Relaxed structures from a DFT study of interstitial H in C (Fd-3m)

They can include metastable forms and reference structures, such as a clean host or a free molecule. Learned potentials proposed many of the starting structures, and made any amorphous part.

A periodic cell (C256H, charge +1), relaxed in DD-r2SCAN (17.3% exact exchange):
257
Lattice="-7.0913 7.0913 7.0913 7.0913 -7.0913 7.0913 7.0913 7.0913 -7.0913" pbc="T T T"
C 7.089 7.092 -7.088
C 6.204 6.206 -6.202
C 7.092 5.32 -5.317
C 5.317 7.092 -5.317
C 6.207 4.435 -4.431
C 4.432 6.206 -4.431
C 3.546 3.548 -3.546
C 7.092 3.547 -3.545
C 5.318 5.32 -3.545
C 3.545 7.091 -3.544
C 6.206 2.661 -2.658
C 9.75 2.66 -2.658
C 4.432 4.433 -2.658
C 7.978 4.433 -2.659
C 2.659 6.205 -2.658
C 6.205 6.206 -2.659
C 4.432 7.978 -2.659
C 2.658 9.748 -2.658
C 3.545 1.772 -1.773
C 7.09 1.773 -1.772
C 10.634 1.774 -1.771
C 5.318 3.546 -1.772
C 8.863 3.546 -1.772
C 3.546 5.318 -1.772
C 7.091 5.319 -1.774
C 1.773 7.09 -1.772
C 5.319 7.091 -1.773
C 3.546 8.863 -1.772
C 1.773 10.629 -1.765
C 2.659 0.886 -0.885
C 6.204 0.887 -0.887
C 9.748 0.887 -0.885
C 13.292 0.886 -0.881
C 0.886 2.658 -0.886
C 4.431 2.659 -0.886
C 7.977 2.659 -0.885
C 2.659 4.431 -0.887
C 6.205 4.433 -0.886
C 0.887 6.204 -0.887
C 4.433 6.206 -0.885
C 2.659 7.977 -0.886
C 0.886 9.746 -0.882
C 2.658 11.523 -0.884
C 0.884 13.294 -0.88
C 3.545 -0.001 0
C 7.09 0 0
C 10.632 0.001 0.005
C 1.771 1.772 0
C 5.316 1.771 -0.001
C 8.862 1.773 0.001
C -0.001 3.545 0
C 3.544 3.545 -0.001
C 7.088 3.544 0.001
C 1.772 5.318 -0.001
C 5.319 5.318 0.001
C 8.859 5.32 -0.001
C 0.001 7.091 0
C 3.545 7.091 0.001
C 1.773 8.862 0.002
C 0.001 10.635 0.004
C 1.772 12.408 0.003
C 2.659 -0.887 0.887
C 6.204 -0.886 0.886
C 9.748 -0.885 0.889
C 0.885 0.887 0.888
C 4.43 0.885 0.886
C 7.976 0.886 0.887
C 11.521 0.887 0.889
C -0.888 2.66 0.887
C 2.658 2.659 0.886
C 6.202 2.656 0.887
C 9.75 2.658 0.887
C 0.886 4.432 0.886
C 4.429 4.431 0.887
C 7.976 4.426 0.891
C -0.885 6.205 0.885
C 2.658 6.204 0.886
C 6.205 6.207 0.894
C 0.887 7.977 0.887
C 4.43 7.978 0.887
C -0.883 9.752 0.888
C 2.659 9.75 0.887
C 0.887 11.523 0.889
C 3.545 -1.774 1.773
C 7.09 -1.772 1.773
C 10.637 -1.77 1.774
C 1.772 -0.001 1.773
C 5.317 -0.001 1.772
C 8.862 0 1.774
C -0.002 1.773 1.773
C 3.542 1.77 1.772
C 7.089 1.77 1.773
C 10.636 1.773 1.774
C -1.774 3.546 1.773
C 1.771 3.545 1.772
C 5.306 3.534 1.773
C 8.863 3.541 1.775
C 0 5.319 1.772
C 3.542 5.317 1.773
C 7.061 5.283 1.781
C -1.768 7.093 1.771
C 1.772 7.091 1.773
C 5.313 7.089 1.775
C 0.002 8.864 1.774
C 3.545 8.864 1.774
C -1.767 10.643 1.773
C 1.773 10.637 1.774
C 2.659 -2.66 2.659
C 6.204 -2.659 2.659
C 9.751 -2.656 2.66
C 0.886 -0.886 2.659
C 4.432 -0.887 2.658
C 7.977 -0.886 2.66
C -0.888 0.887 2.659
C 2.657 0.885 2.658
C 6.204 0.884 2.659
C 9.75 0.886 2.66
C -2.661 2.659 2.659
C 0.885 2.66 2.658
C 4.425 2.653 2.659
C 7.975 2.654 2.661
C -0.887 4.433 2.658
C 2.656 4.432 2.658
C 6.179 4.406 2.67
C 9.749 4.428 2.657
C -2.655 6.206 2.658
C 0.886 6.206 2.658
C 4.425 6.202 2.662
C -0.884 7.979 2.66
C 2.658 7.978 2.66
C 6.197 7.97 2.662
C -2.648 9.762 2.659
C 0.887 9.751 2.66
C 7.853 6.061 2.788
C 3.545 -3.546 3.546
C 7.091 -3.545 3.546
C 1.773 -1.773 3.545
C 5.318 -1.773 3.545
C 8.864 -1.772 3.546
C -0.001 0.001 3.545
C 3.545 -0.001 3.544
C 7.091 -0.001 3.545
C -1.774 1.774 3.546
C 1.771 1.773 3.543
C 5.317 1.769 3.544
C 8.864 1.77 3.547
C -3.546 3.545 3.547
C -0.001 3.547 3.544
C 3.54 3.543 3.544
C -1.772 5.319 3.546
C 1.771 5.321 3.543
C -3.54 7.092 3.541
C 0 7.092 3.546
C 3.542 7.092 3.547
C -1.77 8.867 3.545
C 1.772 8.865 3.547
C 5.316 8.865 3.548
C 7.084 3.533 3.552
C 5.301 5.309 3.554
C 8.868 5.299 3.567
C 7.041 7.073 3.601
C 6.205 -4.433 4.432
C 4.432 -2.66 4.432
C 7.978 -2.659 4.432
C 2.66 -0.887 4.43
C 6.206 -0.887 4.43
C 0.885 0.888 4.429
C 4.433 0.885 4.428
C 7.978 0.884 4.433
C -0.888 2.661 4.43
C 2.657 2.661 4.428
C 6.201 2.652 4.436
C -2.66 4.433 4.432
C 0.885 4.437 4.428
C 4.422 4.427 4.436
C -4.434 6.21 4.434
C -0.887 6.206 4.432
C 2.656 6.206 4.432
C -2.658 7.98 4.432
C 0.886 7.979 4.433
C 4.427 7.977 4.435
C -4.432 9.749 4.432
C 7.968 4.413 4.451
C 6.17 6.19 4.466
C 7.088 -5.319 5.321
C 5.318 -3.546 5.319
C 8.863 -3.547 5.318
C 3.546 -1.772 5.317
C 7.091 -1.773 5.318
C 1.775 0.002 5.313
C 5.322 0 5.314
C 0 1.776 5.314
C 3.55 1.776 5.31
C 7.092 1.769 5.32
C -1.774 3.546 5.318
C 5.316 3.544 5.32
C 1.772 3.555 5.31
C -3.546 5.318 5.318
C -0.001 5.32 5.317
C 3.54 5.32 5.321
C 7.083 5.311 5.334
C -5.32 7.089 5.323
C -1.773 7.091 5.318
C 1.771 7.093 5.319
C 5.302 7.091 5.335
C 4.431 -4.432 6.206
C 2.659 -2.66 6.205
C 6.205 -2.66 6.204
C 0.888 -0.885 6.2
C 4.439 -0.887 6.197
C -0.886 0.889 6.203
C 2.666 0.894 6.19
C 6.208 0.885 6.204
C -2.66 2.66 6.205
C 0.886 2.675 6.189
C 4.433 2.661 6.203
C -0.888 4.434 6.204
C 2.657 4.437 6.203
C 6.201 4.427 6.214
C -2.661 6.206 6.204
C 0.885 6.206 6.205
C 4.423 6.205 6.214
C 5.316 -5.317 7.094
C 3.544 -3.546 7.092
C 5.32 -1.772 7.09
C 0.008 0.002 7.085
C 3.564 0.009 7.073
C -1.773 1.773 7.092
C 1.787 1.807 7.057
C 5.325 1.776 7.088
C -3.545 3.545 7.092
C 0 3.55 7.088
C 3.55 3.555 7.087
C -1.774 5.319 7.091
C 1.771 5.321 7.091
C 5.316 5.32 7.096
C 0.904 0.936 7.923
C 4.432 -2.659 7.976
C 2.678 -0.891 7.957
C 4.445 0.893 7.972
C -0.887 2.661 7.975
C 2.668 2.676 7.97
C -2.66 4.432 7.977
C 0.885 4.436 7.977
C 4.434 4.437 7.979
C 1.916 0.124 8.736
C 3.549 -1.772 8.866
C 0.007 1.78 8.862
C 3.571 1.798 8.854
C -1.773 3.546 8.865
C 1.775 3.552 8.862
H 0.955 -0.069 9.308
C 2.694 0.916 9.742
C 0.888 2.664 9.748
C -2.66 2.659 9.75
C 1.77 1.772 10.63
C 0.884 0.877 11.53

A periodic cell (C256H, net moment 1 μB), relaxed in DD-r2SCAN (17.3% exact exchange):
257
Lattice="-7.0913 7.0913 7.0913 7.0913 -7.0913 7.0913 7.0913 7.0913 -7.0913" pbc="T T T"
C 7.088 7.091 -7.088
C 6.203 6.207 -6.201
C 7.093 5.322 -5.315
C 5.316 7.093 -5.316
C 6.211 4.439 -4.43
C 4.432 6.207 -4.429
C 3.549 3.55 -3.547
C 7.093 3.548 -3.543
C 5.32 5.321 -3.543
C 3.546 7.092 -3.543
C 6.206 2.661 -2.657
C 9.749 2.661 -2.657
C 4.433 4.434 -2.657
C 7.978 4.434 -2.657
C 2.66 6.204 -2.658
C 6.206 6.207 -2.657
C 4.433 7.978 -2.657
C 2.657 9.746 -2.654
C 7.09 1.775 -1.771
C 10.634 1.775 -1.77
C 5.318 3.547 -1.771
C 8.863 3.549 -1.769
C 3.547 5.318 -1.771
C 7.093 5.321 -1.77
C 1.774 7.089 -1.772
C 5.321 7.092 -1.769
C 3.546 8.862 -1.77
C 1.768 10.614 -1.75
C 6.201 0.887 -0.888
C 9.746 0.888 -0.883
C 13.29 0.885 -0.882
C 4.43 2.658 -0.888
C 7.976 2.662 -0.882
C 2.658 4.43 -0.888
C 6.206 4.434 -0.882
C 0.887 6.203 -0.887
C 4.434 6.204 -0.882
C 2.66 7.975 -0.883
C 0.887 9.738 -0.873
C 2.657 11.519 -0.882
C 0.881 13.292 -0.88
C 7.088 0 -0.001
C 10.629 0.001 0.008
C 1.77 1.771 -0.002
C 5.315 1.771 -0.001
C 8.861 1.775 0.002
C 3.542 3.544 -0.001
C 7.09 3.549 0.006
C 1.772 5.317 -0.001
C 5.32 5.318 0.006
C 0.002 7.089 0
C 3.547 7.089 0.002
C 1.773 8.857 0.008
C 0.001 10.634 0.008
C 1.772 12.408 0.004
C 2.658 -0.888 0.887
C 9.746 -0.884 0.89
C 0.884 0.886 0.887
C 4.428 0.884 0.885
C 7.975 0.886 0.887
C 11.52 0.888 0.89
C 2.655 2.657 0.885
C 6.199 2.655 0.888
C 9.747 2.661 0.889
C 0.885 4.431 0.885
C 4.427 4.427 0.888
C 7.974 4.437 0.903
C -0.884 6.205 0.885
C 2.658 6.203 0.887
C 6.208 6.202 0.903
C 0.888 7.974 0.89
C 4.433 7.975 0.889
C 2.66 9.748 0.89
C -0.88 9.754 0.889
C 0.887 11.523 0.89
C 7.09 -1.773 1.772
C 10.636 -1.769 1.775
C 1.77 -0.001 1.773
C 5.316 -0.002 1.771
C 8.862 0 1.775
C -0.003 1.774 1.773
C 3.537 1.766 1.772
C 7.088 1.77 1.773
C 10.634 1.775 1.775
C 1.769 3.545 1.771
C 5.295 3.523 1.777
C 8.858 3.545 1.778
C -0.001 5.319 1.772
C 3.541 5.316 1.773
C 7.039 5.268 1.807
C -1.768 7.096 1.769
C 1.772 7.09 1.775
C 5.317 7.087 1.778
C 0.002 8.865 1.775
C 3.546 8.862 1.775
C -1.761 10.65 1.775
C 1.774 10.636 1.776
C 2.66 -2.66 2.66
C 9.752 -2.656 2.66
C 0.886 -0.885 2.66
C 4.432 -0.889 2.657
C 7.978 -0.887 2.658
C -0.889 0.888 2.66
C 2.655 0.883 2.657
C 6.203 0.883 2.658
C 9.749 0.886 2.661
C 4.418 2.646 2.658
C 0.883 2.66 2.657
C 7.972 2.653 2.664
C 11.519 2.662 2.66
C -0.89 4.434 2.658
C 2.655 4.432 2.658
C 6.161 4.389 2.668
C 9.733 4.437 2.663
C 0.885 6.206 2.658
C 4.425 6.201 2.664
C -0.884 7.98 2.66
C 2.658 7.978 2.661
C 6.208 7.961 2.663
C 4.434 9.747 2.66
C -2.638 9.773 2.656
C 0.887 9.751 2.662
C 7.77 5.999 2.866
C 3.547 -3.547 3.546
C 1.773 -1.773 3.546
C 5.32 -1.775 3.543
C 8.865 -1.773 3.546
C -0.001 0.002 3.546
C 3.545 -0.002 3.543
C 7.093 -0.003 3.543
C -1.776 1.775 3.546
C 1.77 1.773 3.543
C 5.314 1.766 3.544
C 8.863 1.77 3.548
C -0.003 3.548 3.543
C 3.537 3.542 3.544
C 10.631 3.549 3.546
C -1.776 5.321 3.544
C 1.769 5.322 3.543
C -0.001 7.093 3.546
C 3.541 7.091 3.548
C -1.77 8.869 3.545
C 1.772 8.865 3.548
C 5.32 8.859 3.546
C 7.078 3.523 3.559
C 5.295 5.306 3.559
C 8.829 5.268 3.597
C 7.039 7.057 3.597
C 4.433 -2.661 4.43
C 7.978 -2.661 4.431
C 2.66 -0.886 4.429
C 6.211 -0.888 4.425
C 0.885 0.889 4.429
C 4.434 0.884 4.425
C 7.979 0.883 4.433
C 6.198 2.647 4.438
C -0.889 2.661 4.43
C 2.656 2.663 4.425
C -2.664 4.434 4.431
C 0.884 4.439 4.425
C 4.418 4.427 4.438
C -0.89 6.207 4.431
C 2.655 6.207 4.433
C -2.664 7.978 4.427
C 0.885 7.98 4.434
C 4.427 7.976 4.437
C 7.968 4.389 4.476
C 6.161 6.197 4.476
C 5.318 -3.547 5.318
C 8.863 -3.549 5.315
C 3.549 -1.771 5.315
C 7.093 -1.775 5.316
C 1.776 0.004 5.313
C 5.33 -0.002 5.306
C 0 1.777 5.315
C 3.55 1.778 5.306
C 7.092 1.766 5.322
C -1.776 3.547 5.318
C 5.314 3.543 5.322
C 1.77 3.559 5.306
C -3.552 5.318 5.316
C -0.003 5.321 5.316
C 3.537 5.321 5.322
C 7.078 5.306 5.341
C -1.777 7.092 5.315
C 1.769 7.093 5.32
C 5.295 7.088 5.341
C -3.549 8.862 5.315
C 4.43 -4.43 6.206
C 7.976 -4.436 6.202
C 2.658 -2.654 6.208
C 6.206 -2.661 6.203
C 0.89 -0.882 6.205
C 4.453 -0.883 6.183
C -0.882 0.887 6.208
C 2.671 0.899 6.183
C 6.211 0.884 6.202
C -2.659 2.658 6.206
C 0.889 2.682 6.183
C 4.434 2.662 6.203
C -0.889 4.434 6.203
C 2.656 4.439 6.202
C 6.198 4.427 6.218
C -2.664 6.204 6.202
C 0.883 6.207 6.204
C 4.418 6.206 6.218
C -4.436 7.975 6.203
C 3.587 0.008 7.049
C 1.78 1.816 7.049
C 5.315 -5.317 7.094
C 3.543 -3.542 7.094
C 7.09 -3.547 7.09
C 1.774 -1.756 7.096
C 5.321 -1.771 7.087
C 0.015 0.003 7.096
C -1.77 1.771 7.094
C 5.33 1.778 7.086
C -3.545 3.544 7.094
C 0 3.55 7.087
C 3.55 3.558 7.086
C -1.776 5.318 7.09
C 1.77 5.322 7.091
C 5.314 5.321 7.099
C -3.549 7.089 7.09
C 2.709 -0.852 7.927
C 0.919 0.937 7.927
C 6.201 -4.43 7.978
C 4.428 -2.654 7.978
C 4.453 0.899 7.966
C -0.882 2.656 7.978
C 2.671 2.682 7.966
C -2.659 4.43 7.978
C 0.885 4.435 7.976
C 4.434 4.439 7.98
C -0.889 6.204 7.976
C 1.978 0.206 8.658
C 5.314 -3.542 8.864
C 3.54 -1.756 8.862
C 0.015 1.768 8.862
C 3.587 1.816 8.856
C -1.77 3.543 8.864
C 1.776 3.552 8.86
C -3.546 5.317 8.864
H 1.328 -0.443 9.308
C 4.431 -0.882 9.747
C 2.709 0.937 9.717
C 0.89 2.659 9.747
C -0.886 4.43 9.749
C 3.54 0.003 10.621
C 1.774 1.768 10.621
C 0.001 3.544 10.635
C 2.641 -0.889 11.519
C 0.882 0.87 11.519
C -0.886 2.656 11.522
C 2.658 2.656 11.519
C 1.767 -0.004 12.41
C -0.001 1.768 12.407

A periodic cell (C256H, charge -1), relaxed in DD-r2SCAN (17.3% exact exchange):
257
Lattice="-7.0913 7.0913 7.0913 7.0913 -7.0913 7.0913 7.0913 7.0913 -7.0913" pbc="T T T"
C 7.095 5.327 -5.32
C 6.209 4.445 -4.426
C 7.973 6.208 -4.439
C 6.195 7.98 -4.441
C 8.858 5.314 -3.558
C 7.074 7.094 -3.561
C 7.093 3.549 -3.542
C 3.55 3.574 -3.517
C 5.315 5.327 -3.541
C 2.661 2.666 -2.654
C 7.974 4.43 -2.661
C 2.656 6.209 -2.655
C 6.196 6.208 -2.662
C 4.429 7.981 -2.659
C 6.209 2.665 -2.645
C 4.429 4.449 -2.642
C 3.545 1.776 -1.769
C 7.095 1.771 -1.764
C 1.77 3.548 -1.77
C 8.858 3.533 -1.777
C 5.315 3.55 -1.764
C 3.543 5.328 -1.763
C 7.078 5.314 -1.777
C 1.769 7.094 -1.769
C 5.314 7.094 -1.772
C 3.544 8.867 -1.773
C 1.774 10.64 -1.774
C 2.659 0.889 -0.886
C 6.205 0.884 -0.882
C 9.754 0.884 -0.881
C 4.429 2.66 -0.882
C 7.973 2.651 -0.883
C 11.522 2.657 -0.888
C 2.656 4.436 -0.882
C 6.196 4.428 -0.883
C 9.736 4.409 -0.899
C 0.881 6.209 -0.882
C 4.428 6.21 -0.881
C 7.953 6.192 -0.899
C 2.658 7.981 -0.885
C 6.201 7.978 -0.888
C 0.89 9.757 -0.883
C 3.547 0.002 0
C 7.092 -0.002 0.003
C 10.638 0 0.003
C 1.771 1.776 0
C 5.313 1.769 0.004
C 8.863 1.77 0.003
C 3.542 3.547 0.004
C 7.074 3.53 0.004
C 10.631 3.541 -0.004
C 1.769 5.322 0.003
C 5.314 5.318 0.003
C 8.817 5.273 -0.003
C -0.004 7.098 0.007
C 3.544 7.093 0.003
C 7.085 7.086 -0.004
C 1.775 8.867 0.001
C 0.027 10.665 0.006
C 2.663 -0.881 0.884
C 6.206 -0.888 0.888
C 9.75 -0.887 0.89
C 13.296 -0.882 0.885
C 0.884 0.89 0.885
C 4.43 0.885 0.888
C 7.976 0.884 0.89
C 11.521 0.887 0.886
C 2.656 2.661 0.888
C 6.195 2.65 0.889
C 9.747 2.657 0.887
C 0.881 4.438 0.889
C 4.429 4.431 0.89
C 7.949 4.405 0.882
C 2.658 6.206 0.89
C 6.201 6.203 0.887
C 0.891 7.984 0.893
C 4.432 7.976 0.886
C -0.841 9.797 0.892
C 2.662 9.751 0.885
C 0.902 11.54 0.885
C 10.637 -1.77 1.776
C 1.772 0.003 1.77
C 5.317 -0.002 1.774
C 8.862 0 1.776
C 12.404 0.004 1.769
C -0.004 1.776 1.77
C 3.542 1.773 1.774
C 7.087 1.77 1.777
C 10.634 1.774 1.773
C 1.769 3.548 1.774
C 5.314 3.542 1.777
C 8.857 3.542 1.772
C -0.006 5.327 1.773
C 3.544 5.317 1.776
C 7.086 5.312 1.772
C -1.722 7.142 1.825
C 1.775 7.092 1.776
C 5.318 7.089 1.773
C 0.023 8.878 1.787
C 3.548 8.86 1.769
C 1.78 10.641 1.771
C -1.76 10.661 1.787
C 9.752 -2.654 2.667
C 4.431 -0.889 2.657
C 7.975 -0.886 2.663
C 11.52 -0.882 2.661
C 2.656 0.886 2.657
C 6.201 0.885 2.664
C 9.747 0.888 2.662
C 0.883 2.662 2.658
C 4.429 2.657 2.664
C 7.974 2.657 2.662
C -0.89 4.438 2.658
C 2.658 4.43 2.663
C 6.202 4.43 2.662
C 0.89 6.208 2.667
C 4.432 6.203 2.662
C -0.841 7.983 2.706
C 2.662 7.976 2.661
C 4.433 9.742 2.651
C -2.656 9.797 2.706
C 0.898 9.756 2.665
C 2.661 11.52 2.652
C 5.315 -1.779 3.542
C 8.861 -1.77 3.549
C 3.539 -0.005 3.541
C 10.633 0.003 3.548
C -1.777 1.776 3.543
C 1.766 1.771 3.542
C 8.86 1.773 3.549
C -0.003 3.549 3.545
C 7.089 3.544 3.549
C -1.774 5.328 3.541
C 1.774 5.317 3.549
C 5.318 5.316 3.549
C -3.54 7.098 3.543
C 3.547 7.089 3.548
C 5.32 8.861 3.543
C 3.547 10.621 3.53
C 7.085 -0.001 3.551
C 5.314 1.769 3.551
C 3.544 3.541 3.551
C 0.027 7.097 3.574
C -1.76 8.878 3.57
C 1.78 8.862 3.551
C 4.426 -2.687 4.405
C 7.974 -2.657 4.435
C 2.645 -0.899 4.409
C 6.195 -0.886 4.438
C 0.858 0.881 4.405
C 4.425 0.881 4.437
C 7.972 0.888 4.438
C -0.89 2.662 4.431
C 2.659 2.651 4.438
C 6.202 2.657 4.439
C 9.75 2.663 4.431
C -2.659 4.438 4.428
C 0.887 4.43 4.435
C 4.432 4.428 4.438
C 7.979 4.434 4.431
C -4.429 6.209 4.428
C -0.881 6.208 4.437
C 2.662 6.203 4.437
C 6.207 6.205 4.431
C -2.655 7.984 4.438
C 0.902 7.976 4.449
C 4.434 7.976 4.432
C 2.661 9.743 4.429
C 5.315 -3.55 5.313
C 3.54 -1.819 5.273
C 7.085 -1.77 5.322
C 1.726 -0.004 5.273
C 5.297 -0.004 5.329
C -0.005 1.771 5.313
C 3.54 1.753 5.329
C 7.085 1.773 5.328
C -1.774 3.548 5.316
C 1.774 3.54 5.322
C 5.317 3.541 5.328
C -3.544 5.322 5.316
C 0.001 5.317 5.322
C 3.547 5.316 5.322
C 7.093 5.321 5.317
C -5.316 7.094 5.316
C -1.771 7.092 5.322
C 1.781 7.09 5.329
C 5.32 7.091 5.318
C 3.547 8.861 5.319
C 6.206 -6.204 6.203
C 7.975 -4.428 6.206
C 6.195 -2.654 6.206
C 4.381 -0.937 6.155
C 2.607 0.836 6.155
C 6.194 0.891 6.226
C 4.436 2.65 6.226
C -2.659 2.661 6.203
C 0.891 2.651 6.206
C -4.429 4.436 6.203
C -0.884 4.43 6.206
C 2.662 4.428 6.21
C 6.21 4.437 6.208
C -6.202 6.209 6.203
C -2.658 6.206 6.205
C 0.889 6.203 6.21
C 4.434 6.205 6.206
C 3.319 -0.225 6.867
C 7.092 -7.088 7.089
C 5.317 -5.317 7.09
C 7.085 -3.541 7.091
C 5.297 -1.762 7.088
C -1.773 1.773 7.09
C 1.782 1.753 7.088
C 5.369 1.825 7.143
C -3.544 3.547 7.089
C 0.004 3.541 7.091
C 3.551 3.543 7.098
C -5.31 5.328 7.091
C -1.771 5.317 7.091
C 1.775 5.316 7.094
C 5.32 5.322 7.093
H 3.988 0.444 7.535
C 2.607 -0.937 7.928
C 6.201 -4.428 7.976
C 4.425 -2.655 7.973
C 6.194 -0.865 7.983
C 0.889 0.881 7.973
C 2.679 2.65 7.983
C -0.884 2.657 7.976
C -2.657 4.431 7.976
C 0.891 4.428 7.98
C 4.437 4.438 7.984
C 4.657 1.112 8.204
C 3.54 -1.762 8.844
C 1.782 -0.004 8.844
C 5.314 -3.541 8.861
C 0.004 1.769 8.861
C 3.595 1.825 8.916
C -1.771 3.542 8.861
C 1.781 3.541 8.865
C -3.544 5.318 8.861
C 0.001 5.316 8.865
C 4.429 -4.428 9.749
C 2.659 -2.654 9.743
C 0.891 -0.886 9.743
C 4.436 -0.865 9.741
C -0.884 0.885 9.748
C 2.679 0.891 9.741
C 0.891 2.657 9.749
C -0.885 4.43 9.749
C 3.544 -3.541 10.633
C 1.774 -1.77 10.632
C 0.004 -0.001 10.633
C 1.781 1.773 10.633
C 0.002 3.544 10.636
C 0.891 0.888 11.52
C -0.885 2.657 11.522
C 0.001 1.773 12.407
